Relaxed structures from a DFT study of a C dangling bond (backed by three C, a C on a Si site of the top layer) near the interface of SiO2 on the polar faces of 4H-SiC (model 4)

They can include metastable forms and reference structures, such as a clean host or a free molecule. Learned potentials proposed many of the starting structures, and made any amorphous part.

A reaction's end (C92H9O62SSi118, net moment 1 μB), relaxed in HSE06:
282
Lattice="11.0972 0 0 -0.4268 11.089 0 -0.2095 -0.4619 25.8273" pbc="T T T"
C 10.22 9.209 0.568
C 1.649 0.39 0.733
C 9.741 1.121 0.735
C 6.713 1.917 0.704
C 0.767 3.327 0.728
C 8.889 4.118 0.67
C 7.178 9.96 0.689
C 3.772 2.572 0.849
C 5.925 4.712 0.823
C 2.948 5.531 0.796
C -0.039 6.279 0.78
C 8.049 7.029 0.813
C 5.072 7.734 0.846
C 2.188 8.561 0.778
C 4.183 10.662 0.765
Si 6.32 0.149 1.272
Si 8.453 2.37 1.314
Si 1.684 6.789 1.324
Si 9.774 7.518 1.327
Si 0.808 9.742 1.328
Si 8.923 10.455 1.269
Si 3.352 0.839 1.396
Si 0.354 1.606 1.361
Si 2.482 3.815 1.374
Si 10.599 4.568 1.359
Si 7.629 5.302 1.394
Si 4.648 6.002 1.379
Si 6.773 8.238 1.4
Si 5.448 3.055 1.535
Si 3.844 8.968 1.535
C 6.353 0.127 3.206
C 0.367 1.597 3.248
C 8.473 2.348 3.224
C 1.666 6.79 3.234
C 9.769 7.523 3.231
C 0.798 9.724 3.229
C 8.915 10.459 3.191
C 3.357 0.845 3.281
C 2.492 3.812 3.27
C 10.606 4.556 3.25
C 7.626 5.291 3.279
C 4.658 6.015 3.277
C 6.778 8.256 3.28
C 5.479 3.057 3.365
C 3.811 8.985 3.365
Si 9.752 1.102 3.848
Si 1.644 0.36 3.877
Si 6.783 1.831 3.894
Si 3.76 2.573 3.922
Si 0.786 3.323 3.881
Si 8.907 4.06 3.883
Si 5.926 4.795 3.921
Si 2.934 5.541 3.875
Si -0.049 6.29 3.858
Si 8.065 7.024 3.881
Si 5.087 7.74 3.924
Si 2.078 8.498 3.896
Si 10.187 9.238 3.859
Si 7.206 9.985 3.855
Si 4.232 10.726 3.905
C 9.753 1.102 5.747
C -0.055 6.282 5.749
C 10.185 9.242 5.75
C 1.646 0.363 5.764
C 6.782 1.836 5.778
C 3.773 2.578 5.794
C 0.788 3.318 5.764
C 8.907 4.054 5.768
C 5.924 4.796 5.791
C 2.93 5.542 5.759
C 8.059 7.019 5.766
C 5.074 7.752 5.792
C 2.072 8.501 5.774
C 7.203 9.985 5.75
C 4.224 10.725 5.783
Si 8.057 0.61 6.405
Si 5.072 1.355 6.414
Si 2.065 2.09 6.405
Si 10.182 2.822 6.401
Si 7.206 3.562 6.411
Si 4.207 4.309 6.399
Si 1.221 5.045 6.382
Si 9.337 5.781 6.387
Si 6.35 6.52 6.404
Si 3.356 7.264 6.398
Si 0.364 8.008 6.391
Si 8.479 8.75 6.385
Si 5.502 9.487 6.403
Si 2.508 10.227 6.399
Si 10.607 10.966 6.388
C -0.062 -0.116 8.279
C 8.052 0.613 8.3
C 5.073 1.355 8.301
C 2.067 2.094 8.293
C 10.182 2.82 8.302
C 7.206 3.565 8.305
C 4.206 4.306 8.28
C 1.221 5.041 8.265
C 9.333 5.78 8.276
C 6.336 6.517 8.277
C 3.353 7.262 8.283
C 0.362 8.008 8.282
C 8.475 8.75 8.277
C 5.5 9.488 8.296
C 2.509 10.227 8.289
Si 1.649 0.369 8.906
Si 9.75 1.097 8.938
Si 6.777 1.845 8.937
Si 3.781 2.583 8.899
Si 0.789 3.33 8.921
Si 8.915 4.06 8.929
Si 5.911 4.793 8.904
Si 2.923 5.532 8.896
Si -0.052 6.269 8.886
Si 8.038 7.013 8.873
Si 5.064 7.757 8.897
Si 2.076 8.497 8.901
Si 10.181 9.254 8.896
Si 7.205 9.982 8.928
Si 4.218 10.719 8.922
C 8.025 7.01 10.732
C 1.65 0.371 10.785
C 9.74 1.092 10.842
C 6.777 1.852 10.832
C 3.781 2.576 10.77
C 0.785 3.336 10.817
C 8.918 4.065 10.828
C 5.899 4.787 10.783
C 2.918 5.52 10.773
C -0.047 6.269 10.758
C 5.065 7.756 10.774
C 2.083 8.494 10.781
C 10.186 9.258 10.774
C 7.205 9.987 10.826
C 4.221 10.721 10.813
Si 9.746 7.506 11.287
Si 3.359 0.871 11.418
Si 0.359 1.601 11.414
Si 5.464 3.063 11.435
Si 2.514 3.785 11.426
Si 7.604 5.286 11.392
Si 4.616 6.032 11.384
Si 1.654 6.764 11.401
Si 6.774 8.255 11.402
Si 3.794 8.986 11.415
Si 0.808 9.73 11.405
Si 6.354 0.132 11.473
Si 8.479 2.35 11.486
Si 10.619 4.585 11.488
Si 8.907 10.446 11.508
C 9.714 7.495 13.078
C 3.392 1.012 13.327
C 0.339 1.601 13.268
C 2.628 3.655 13.335
C 7.559 5.269 13.269
C 4.588 6.041 13.254
C 1.682 6.74 13.284
C 6.786 8.253 13.287
C 3.826 9.001 13.299
C 0.854 9.742 13.289
C 6.362 0.146 13.381
C 8.461 2.367 13.407
C 5.298 3.017 13.351
C 10.643 4.619 13.475
C 8.912 10.41 13.514
C 3.775 2.547 13.771
Si 8.078 7.009 13.778
Si 1.645 0.404 13.884
Si 5.812 4.795 13.864
Si 2.925 5.463 13.901
Si -0.065 6.488 13.925
Si 5.104 7.727 13.876
Si 2.127 8.481 13.913
Si 10.279 9.07 13.924
Si 4.213 10.74 13.931
Si 9.764 1.101 13.992
Si 6.732 1.881 14.033
Si 0.833 3.281 13.963
Si 8.862 4.123 14.008
Si 7.138 9.944 14.051
C -0.236 7.861 15.269
O 8.345 6.984 15.397
H 2.199 8.478 15.39
O 1.436 0.445 15.521
O 5.685 4.965 15.498
O 2.831 5.42 15.533
O 5.352 7.554 15.502
O 4.229 10.467 15.549
O 10.008 1.171 15.625
S 3.811 2.325 15.562
O 0.744 3.038 15.6
O 8.62 4.386 15.63
O 6.992 1.988 15.657
O 6.787 9.887 15.685
H 4.434 3.471 15.821
Si 0.408 1.541 16.168
H -0.006 7.999 16.314
Si 8.438 5.776 16.475
Si 5.612 6.276 16.479
Si 5.437 10.184 16.584
Si 2.906 5.542 17.139
Si 6.732 1.858 17.246
O 7.031 6.066 17.289
O 9.758 5.791 17.401
O 4.308 6.336 17.441
O 6.119 0.403 17.489
O 1.435 6.129 17.521
O 5.655 2.973 17.703
O 0.519 1.472 17.754
O 4.92 9.189 17.778
O 3.246 4.198 17.984
O 8.026 1.903 18.239
Si -0.033 6.23 18.232
O -0.352 7.777 18.606
Si 4.516 3.498 18.723
Si 0.244 0.895 19.229
O 10.514 10.4 19.158
Si 4.591 9.635 19.313
O 3.931 -0.263 19.449
O 3.805 2.293 19.475
O 0.059 5.25 19.537
Si -0.013 8.971 19.64
O 10.127 1.783 19.841
Si 8.505 1.942 19.799
O 5.38 4.382 19.78
O 1.587 9.014 19.775
O 5.951 10.052 20.023
O 1.612 0.981 20.092
Si 3.228 0.988 20.178
O 2.264 6.478 20.228
O 4.038 8.382 20.189
O 7.913 3.363 20.36
Si 2.542 8.028 20.626
Si 1.093 5.468 20.745
O 7.986 0.756 20.789
Si 6.464 3.894 20.892
O 8.227 9.253 20.953
O 10.572 8.528 21.112
Si 7.063 10.346 21.114
O 1.801 4.166 21.4
O 5.83 2.596 21.61
O 3.663 1.098 21.748
O 8.602 6.755 21.766
Si 9.156 8.273 21.82
O 6.599 5.122 21.925
O 0.396 6.196 22.011
O 2.161 8.207 22.206
Si 4.583 2.174 22.52
O 6.542 10.061 22.625
Si 7.521 6.111 22.79
O 3.793 3.527 22.926
Si 2.44 4.37 22.894
Si 1.386 7.026 23.018
O 2.595 5.946 23.303
O 6.649 7.375 23.402
O 9.193 8.586 23.423
Si 6.247 8.938 23.758
O 5.202 1.57 23.899
O 8.264 5.188 23.937
O 4.642 9.021 23.983
O 0.986 1.421 24.136
O 7.658 2.563 24.077
O 10.128 3.257 24.119
O 1.489 3.901 24.085
O -0.003 10.055 24.098
O 2.978 -0.346 24.171
O 0.334 7.467 24.168
Si 10.385 8.68 24.527
Si 8.663 3.735 24.609
Si 1.48 0.001 24.706
Si 0.479 2.841 24.709
Si 6.273 2.288 24.881
Si 3.468 9.621 24.904
O 7.034 9.457 25.077
O 2.45 8.334 25.235
O 5.746 3.841 25.25
H 9.54 0.672 25.464
H 2.769 5.077 25.533
H -0.249 5.805 25.513
H 3.631 2.119 25.584
H 7.8 6.562 25.551
H 4.801 7.282 25.582
